Relaxed structures: Fm-3m NbN(100) on R-3m Sb(0001)

5 cells of NbN(100) on 3 of Sb(0001), with [001] along [1-210]; the film is strained by +2.2% and −1.7% in the plane and +0.2% along its normal. The learned potential PET-MAD placed the film on the substrate, for up to three pairs of terminations. DFT then relaxed up to 6 Å on each side of the interface, with the rest of the substrate held and the rest of the film rigid, and the same atoms of each slab alone.

The strained slab of Fm-3m NbN(100) alone (30 N and 30 Nb atoms), relaxed in r2SCAN+rVV10:
60
Lattice="4.3296 0 0 -2.1648 11.2488 0 0 0 25.6" pbc="T T F"
N 1.318 3.093 7.137
N -0.846 5.414 7.108
N 3.494 0.836 7.246
N 1.327 7.54 7.164
N -0.842 9.871 7.182
Nb 1.332 0.883 7.497
Nb 3.485 3.255 7.497
Nb 1.322 5.304 7.475
Nb -0.837 7.66 7.481
Nb 1.321 9.774 7.498
Nb 1.347 2.905 9.445
Nb -0.844 5.222 9.401
Nb 3.45 0.886 9.485
N 1.32 5.337 9.539
Nb 1.276 7.673 9.454
Nb -0.805 9.641 9.483
N 1.287 0.674 9.566
N 3.515 3.068 9.624
N -0.89 7.417 9.553
N 1.358 9.917 9.594
N -0.837 5.419 11.639
N 3.51 0.976 11.696
N 1.32 3.122 11.677
N 1.332 7.692 11.678
N -0.848 9.859 11.678
Nb 1.347 0.858 11.798
Nb 3.485 3.247 11.848
Nb 1.332 5.441 11.813
Nb -0.831 7.627 11.792
Nb 1.317 9.997 11.824
N 1.322 0.55 13.905
Nb 3.486 0.55 13.905
Nb 1.322 2.8 13.905
N 3.486 2.8 13.905
Nb -0.843 5.05 13.905
N 1.322 5.05 13.905
N -0.843 7.3 13.905
Nb 1.322 7.3 13.905
Nb -0.843 9.549 13.905
N 1.322 9.549 13.905
N 3.487 0.56 16.067
N 1.322 2.81 16.067
N -0.843 5.06 16.067
N 1.322 7.31 16.067
N -0.843 9.559 16.067
Nb 1.324 0.56 16.255
Nb 3.489 2.81 16.255
Nb 1.324 5.06 16.255
Nb -0.841 7.309 16.255
Nb 1.324 9.559 16.255
Nb 3.493 0.551 18.175
Nb 1.328 2.801 18.175
Nb -0.837 5.051 18.175
Nb 1.328 7.301 18.175
Nb -0.837 9.55 18.175
N 1.329 0.553 18.452
N 3.494 2.803 18.452
N 1.329 5.053 18.452
N -0.835 7.302 18.452
N 1.329 9.552 18.452
